Relaxed surfaces of Hf3AlMnRuO (F-43m)

Miller indices refer to the conventional cell with roughly a = 11.9 Å. A slab's termination, or an adsorbate's site, needn't be the most stable one. Unless it was free, the lattice is the bulk crystal's, which may come from another functional.

A (100) slab (8 Al, 24 Hf, 8 Mn, 8 O and 8 Ru atoms, net moment 4.1 μB), relaxed in r2SCAN with the first 21 atoms held:
56
Lattice="8.4653 0 0 0 8.4653 0 0 0 26.4586" pbc="T T F"
Hf 1.645 1.645 11.468
Hf 6.82 1.645 11.468
Hf 1.645 6.82 11.468
Hf 6.82 6.82 11.468
Hf 4.233 0 12.156
Ru 4.233 2.763 12.487
Ru 4.233 5.702 12.487
O 2.117 0 12.963
O 6.348 0 12.963
Al 2.162 4.233 12.957
Al 6.304 4.233 12.957
Mn 0 2.841 13.496
Mn 0 5.624 13.496
Hf 0 0 13.766
Hf 2.636 1.597 14.466
Hf 5.83 1.597 14.466
Hf 2.636 6.868 14.466
Hf 5.83 6.868 14.466
Hf 4.233 4.233 15.166
Mn 1.392 4.233 15.436
Mn 7.074 4.233 15.436
Mn 4.233 1.391 7.472
Mn 4.233 7.074 7.472
Hf 4.233 4.233 7.906
Hf 1.693 2.681 8.542
Hf 6.772 2.681 8.542
Hf 1.693 5.785 8.542
Hf 6.772 5.785 8.542
Hf 0 0 9.311
Mn 2.771 0 9.267
Mn 5.694 0 9.267
O 0 2.121 9.968
Al 4.233 2.098 10.024
O 0 6.345 9.968
Al 4.233 6.367 10.024
Ru 2.762 4.233 10.408
Ru 5.704 4.233 10.408
Hf 0 4.233 10.817
Al 0 2.104 15.959
O 4.233 2.106 16.004
Al 0 6.361 15.959
O 4.233 6.359 16.004
Ru 1.458 0 16.4
Ru 7.008 0 16.4
Hf 4.233 0 16.685
Hf 2.523 2.615 17.522
Hf 5.942 2.615 17.522
Hf 2.523 5.85 17.522
Hf 5.942 5.85 17.522
Hf 0 4.233 18.213
Ru 0 1.41 18.316
Ru 0 7.055 18.316
O 2.044 4.233 18.68
O 6.421 4.233 18.68
Al 2.117 0 18.827
Al 6.349 0 18.827
